Relaxed surfaces of SeAg35 (P-6m2)

Miller indices refer to the conventional cell with roughly a = 8.7 Å, c = 9.5 Å. A slab's termination, or an adsorbate's site, needn't be the most stable one. Unless it was free, the lattice is the bulk crystal's, which may come from another functional.

A (0001) slab (70 Ag and 2 Se atoms), relaxed in r2SCAN with the first 36 atoms held:
72
Lattice="8.7277 0 0 -4.3638 7.5584 0 0 0 31.0486" pbc="T T F"
Ag 0 0 11.959
Ag 2.908 0.004 11.959
Ag 5.819 0.004 11.959
Ag 1.458 2.517 11.959
Ag 4.364 2.519 11.959
Ag 7.27 2.517 11.959
Ag 0 5.039 11.959
Ag 2.913 5.038 11.959
Ag 5.815 5.038 11.959
Ag 0 1.701 14.308
Ag 2.911 1.681 14.33
Ag 5.817 1.681 14.33
Ag -1.456 4.198 14.33
Ag 1.456 4.198 14.33
Ag 4.364 4.197 14.33
Ag -2.891 6.708 14.308
Ag 0 6.721 14.33
Ag 2.891 6.708 14.308
Se 0 0 16.718
Ag 4.364 2.519 16.718
Ag -1.47 2.551 16.718
Ag 1.47 2.551 16.718
Ag -2.889 5.01 16.718
Ag 0 5.039 16.718
Ag 2.889 5.01 16.718
Ag -1.419 7.556 16.718
Ag 1.419 7.556 16.718
Ag 0 1.701 19.128
Ag 2.911 1.681 19.106
Ag 5.817 1.681 19.106
Ag -1.456 4.198 19.106
Ag 1.456 4.198 19.106
Ag 4.364 4.197 19.106
Ag -2.891 6.708 19.128
Ag 0 6.721 19.106
Ag 2.891 6.708 19.128
Se 0 0 7.066
Ag 2.938 0.001 7.229
Ag 5.789 0.001 7.229
Ag 1.47 2.544 7.229
Ag 7.257 2.544 7.229
Ag 2.896 5.013 7.229
Ag 5.832 5.013 7.229
Ag 4.364 2.519 7.27
Ag 0 5.039 7.258
Ag 0 1.676 9.602
Ag 2.903 1.676 9.603
Ag 5.824 1.676 9.603
Ag -1.459 4.197 9.588
Ag 1.459 4.197 9.588
Ag 4.364 4.206 9.603
Ag -2.912 6.72 9.602
Ag 0 6.724 9.588
Ag 2.912 6.72 9.602
Ag 0 0 21.474
Ag 2.909 0.003 21.472
Ag 5.818 0.003 21.472
Ag 1.457 2.518 21.472
Ag 4.364 2.519 21.48
Ag 7.27 2.518 21.472
Ag 0 5.039 21.476
Ag 2.912 5.037 21.472
Ag 5.816 5.037 21.472
Ag 0 1.682 23.829
Ag 2.911 1.681 23.836
Ag 5.817 1.681 23.836
Ag -1.454 4.2 23.831
Ag 1.454 4.2 23.831
Ag 4.364 4.197 23.836
Ag -2.907 6.717 23.829
Ag 0 6.717 23.831
Ag 2.907 6.717 23.829

A (10-10) slab (70 Ag and 2 Se atoms), relaxed in r2SCAN with the first 24 atoms held:
72
Lattice="8.7277 0 0 0 9.5182 0 0 0 27.84" pbc="T T F"
Ag 0 0 12.243
Ag 2.894 0 12.211
Ag 5.834 0 12.211
Ag 0 4.759 12.243
Ag 2.906 4.759 12.245
Ag 5.821 4.759 12.245
Ag 1.453 2.388 13.082
Ag 4.364 2.41 13.062
Ag 7.275 2.388 13.082
Ag 1.453 7.13 13.082
Ag 4.364 7.108 13.062
Ag 7.275 7.13 13.082
Ag 1.419 0 14.765
Se 4.364 0 14.762
Ag 7.308 0 14.765
Ag 1.455 4.759 14.758
Ag 4.364 4.759 14.762
Ag 7.272 4.759 14.758
Ag 0 2.388 15.6
Ag 2.891 2.41 15.613
Ag 5.837 2.41 15.613
Ag 0 7.13 15.6
Ag 2.891 7.108 15.613
Ag 5.837 7.108 15.613
Se 0 0 7.274
Ag 2.946 0 7.324
Ag 5.781 0 7.324
Ag 0 4.759 7.306
Ag 2.911 4.759 7.333
Ag 5.816 4.759 7.333
Ag 1.459 2.397 8.012
Ag 4.364 2.389 8.03
Ag 7.268 2.397 8.012
Ag 1.459 7.121 8.012
Ag 4.364 7.129 8.03
Ag 7.268 7.121 8.012
Ag 1.451 4.759 9.735
Ag 7.276 4.759 9.735
Ag 1.449 0 9.767
Ag 4.364 0 9.751
Ag 7.279 0 9.767
Ag 4.364 4.759 9.762
Ag 0 2.397 10.575
Ag 2.898 2.385 10.565
Ag 5.829 2.385 10.565
Ag 0 7.121 10.575
Ag 2.898 7.133 10.565
Ag 5.829 7.133 10.565
Ag 0 0 17.291
Ag 2.89 0 17.326
Ag 5.838 0 17.326
Ag 0 4.759 17.286
Ag 2.916 4.759 17.279
Ag 5.812 4.759 17.279
Ag 1.459 2.381 18.099
Ag 4.364 2.385 18.108
Ag 7.268 2.381 18.099
Ag 1.459 7.138 18.099
Ag 4.364 7.133 18.108
Ag 7.268 7.138 18.099
Ag 4.364 0 19.848
Ag 1.457 4.759 19.838
Ag 4.364 4.759 19.844
Ag 7.27 4.759 19.838
Ag 1.452 0 19.853
Ag 7.275 0 19.853
Ag 0 2.382 20.522
Ag 2.908 2.381 20.538
Ag 5.82 2.381 20.538
Ag 0 7.136 20.522
Ag 2.908 7.138 20.538
Ag 5.82 7.138 20.538

A (20-21) slab (105 Ag and 3 Se atoms), relaxed in r2SCAN with the first 42 atoms held:
108
Lattice="8.7277 0 0 4.3638 20.482 0 0 0 24.4484" pbc="T T F"
Ag 4.364 18.623 10.223
Ag 7.258 18.634 10.194
Ag 10.198 18.634 10.194
Ag 4.364 10.756 10.712
Ag 7.255 10.772 10.732
Ag 10.2 10.772 10.732
Ag 2.908 13.271 10.805
Ag 5.819 13.271 10.805
Ag 8.728 13.27 10.809
Ag 2.907 5.387 11.295
Ag 5.82 5.387 11.295
Ag 8.728 5.386 11.295
Ag 4.364 7.917 11.394
Ag 7.253 7.906 11.421
Ag 10.202 7.906 11.421
Ag 1.453 0.051 11.884
Ag 4.364 0.078 11.874
Ag 7.275 0.051 11.884
Ag 2.906 2.563 11.982
Ag 5.821 2.563 11.982
Ag 8.728 2.564 11.98
Ag 7.255 15.139 12.466
Ag 10.2 15.139 12.466
Ag 4.364 15.164 12.463
Ag 5.783 17.692 12.567
Se 8.728 17.693 12.565
Ag 11.672 17.692 12.567
Ag 2.907 9.826 13.057
Ag 5.82 9.826 13.057
Ag 8.728 9.826 13.058
Ag 4.364 12.34 13.15
Ag 7.277 12.339 13.152
Ag 10.179 12.339 13.152
Ag 4.364 4.445 13.608
Ag 1.453 4.458 13.634
Ag 7.275 4.458 13.634
Ag 2.894 6.999 13.706
Ag 5.834 6.999 13.706
Ag 8.728 6.987 13.736
Ag 4.364 19.603 14.225
Ag 7.255 19.619 14.245
Ag 10.2 19.619 14.245
Ag 1.462 1.893 7.287
Ag 4.363 1.892 7.291
Ag 7.264 1.891 7.286
Ag 2.913 4.37 7.427
Ag 5.815 4.372 7.428
Ag 8.726 4.359 7.408
Ag 4.364 17.049 7.852
Ag 7.273 17.03 7.865
Ag 10.182 17.03 7.864
Ag 5.815 19.546 7.878
Ag 8.728 19.543 7.876
Ag 11.639 19.547 7.878
Ag 2.921 11.719 8.443
Ag 5.804 11.719 8.443
Ag 8.726 11.666 8.433
Ag 4.363 14.223 8.438
Ag 7.278 14.172 8.471
Ag 10.177 14.173 8.47
Ag 1.467 6.34 8.917
Ag 7.263 6.339 8.919
Ag 4.363 6.353 8.934
Se 8.735 8.781 8.867
Ag 2.933 8.87 9.071
Ag 5.798 8.868 9.069
Ag 2.904 0.943 9.547
Ag 5.823 0.943 9.547
Ag 8.727 0.947 9.542
Ag 1.45 3.506 9.686
Ag 4.364 3.484 9.696
Ag 7.278 3.504 9.686
Ag 8.728 16.044 10.099
Ag 5.815 16.065 10.12
Ag 11.639 16.066 10.119
Ag 1.462 1.665 14.324
Ag 4.363 1.655 14.323
Ag 7.264 1.665 14.326
Ag 5.825 14.232 14.761
Ag 8.727 14.229 14.764
Ag 11.631 14.232 14.76
Ag 4.364 16.789 14.902
Ag 7.25 16.791 14.927
Ag 10.206 16.791 14.927
Ag 4.363 8.871 15.387
Ag 7.286 8.898 15.372
Ag 10.169 8.898 15.373
Ag 2.913 11.366 15.522
Ag 5.816 11.365 15.524
Ag 8.728 11.384 15.541
Ag 2.892 3.513 15.99
Ag 5.833 3.514 15.987
Ag 8.729 3.53 15.966
Ag 1.43 6.056 16.01
Ag 7.297 6.058 16.01
Se 4.357 5.955 16.082
Ag 2.909 0.707 16.589
Ag 5.815 0.709 16.59
Ag 8.726 0.7 16.595
Ag 5.807 18.674 16.576
Ag 8.729 18.674 16.574
Ag 11.647 18.676 16.579
Ag 4.364 13.35 17.014
Ag 7.268 13.346 17.036
Ag 10.188 13.345 17.035
Ag 8.727 15.823 17.144
Ag 5.811 15.829 17.159
Ag 11.644 15.831 17.159

A (10-11) slab (70 Ag and 2 Se atoms), relaxed in r2SCAN with the first 30 atoms held:
72
Lattice="8.7277 0 0 4.3638 12.1542 0 0 0 26.0735" pbc="T T F"
Ag 2.894 4.34 10.954
Ag 5.834 4.34 10.954
Ag 8.728 4.32 10.979
Ag 2.907 7.234 11.15
Ag 5.82 7.234 11.15
Ag 8.728 7.234 11.151
Ag 4.364 9.614 11.966
Ag 7.277 9.613 11.967
Ag 10.179 9.613 11.967
Ag 2.891 0.338 12.12
Ag 5.837 0.338 12.12
Ag 8.728 0.363 12.124
Ag 1.419 2.752 12.954
Se 4.364 2.754 12.952
Ag 7.308 2.752 12.954
Ag 4.364 5.698 13.119
Ag 7.275 5.669 13.121
Ag 10.181 5.669 13.121
Ag 2.906 8.046 13.941
Ag 5.821 8.046 13.941
Ag 8.728 8.047 13.939
Ag 5.82 10.948 14.099
Ag 8.728 10.947 14.099
Ag 11.635 10.948 14.099
Ag 2.889 1.169 14.948
Ag 5.838 1.169 14.948
Ag 8.728 1.187 14.925
Ag 2.891 4.112 15.117
Ag 5.837 4.112 15.117
Ag 8.728 4.102 15.093
Ag 5.82 10.411 7.357
Ag 8.727 10.42 7.351
Ag 11.632 10.412 7.357
Ag 2.901 0.618 8.045
Ag 5.826 0.618 8.044
Ag 8.726 0.631 8.019
Ag 8.723 3.49 8.245
Ag 2.905 3.487 8.259
Ag 5.82 3.486 8.257
Ag 4.362 5.88 9.006
Ag 7.28 5.871 9.015
Ag 10.176 5.871 9.01
Ag 4.362 8.727 9.142
Ag 7.271 8.72 9.138
Ag 10.183 8.719 9.138
Ag 5.816 11.158 10.025
Ag 8.726 11.156 10.025
Ag 11.64 11.159 10.026
Ag 4.362 1.896 10.123
Ag 1.445 1.91 10.151
Ag 7.278 1.911 10.151
Ag 4.366 6.495 15.903
Ag 7.263 6.509 15.914
Ag 10.197 6.509 15.915
Ag 4.366 9.409 16.038
Ag 7.28 9.408 16.03
Ag 10.181 9.409 16.037
Ag 8.733 11.838 16.916
Ag 11.649 11.846 16.928
Ag 5.816 11.855 16.928
Ag 4.364 2.548 17.073
Ag 1.448 2.555 17.058
Ag 7.28 2.552 17.057
Ag 2.913 4.949 17.814
Ag 5.818 4.946 17.813
Ag 8.726 4.933 17.813
Ag 2.914 7.799 18.025
Ag 5.828 7.791 18.026
Ag 8.734 7.802 18
Ag 7.312 10.163 18.735
Ag 10.153 10.163 18.733
Se 4.414 10.159 18.755
